Relaxed structures: bilayer NiTe

The layers stand free in vacuum.

One layer alone (2 Ni and 2 Te atoms), relaxed in r2SCAN+rVV10:
4
Lattice="3.798 0 0 -1.899 3.2892 0 0 0 25.92" pbc="T T F"
Te 0 2.193 14.439
Ni 1.899 1.096 15.605
Ni 0 2.193 16.965
Te 1.899 1.096 18.132
